Relaxed crystal structures

CaNiGeN (P4/nmm), relaxed in r2SCAN:
{"group": "P4/nmm", "origin": 2, "cell": {"a": 3.614, "c": 9.007}, "sites": [["Ca", "2c", 0.25, 0.25, 0.3708], ["Ni", "2a", 0.75, 0.25, 0], ["Ge", "2c", 0.25, 0.25, 0.8351], ["N", "2c", 0.25, 0.25, 0.6342]]}

HoTa2N4 (Cmcm), relaxed in r2SCAN:
{"group": "Cmcm", "cell": {"a": 3.104, "b": 10.147, "c": 10.298}, "sites": [["Ho", "4c", 0, 0.117, 0.25], ["Ta", "8f", 0, 0.3712, 0.0684], ["N", "4a", 0, 0, 0], ["N", "4c", 0, 0.4452, 0.25], ["N", "8f", 0, 0.2688, 0.6126]]}

HfTa3N6 (P21/m), relaxed in r2SCAN:
{"group": "P2_1/m", "cell": {"a": 8.236, "b": 3.037, "c": 8.137, "beta": 90.32}, "sites": [["Hf", "2e", 0.3093, 0.25, 0.5063], ["Ta", "2e", 0.8056, 0.25, 1.0049], ["Ta", "2e", 0.987, 0.25, 0.3138], ["Ta", "2e", 0.4796, 0.25, 0.185], ["N", "2e", 0.0386, 0.25, 0.874], ["N", "2e", 0.5465, 0.25, 0.6355], ["N", "2e", 0.8837, 0.25, 0.5549], ["N", "2e", 0.3822, 0.25, 0.9472], ["N", "2e", 0.224, 0.25, 0.1883], ["N", "2e", 0.7378, 0.25, 0.2887]]}
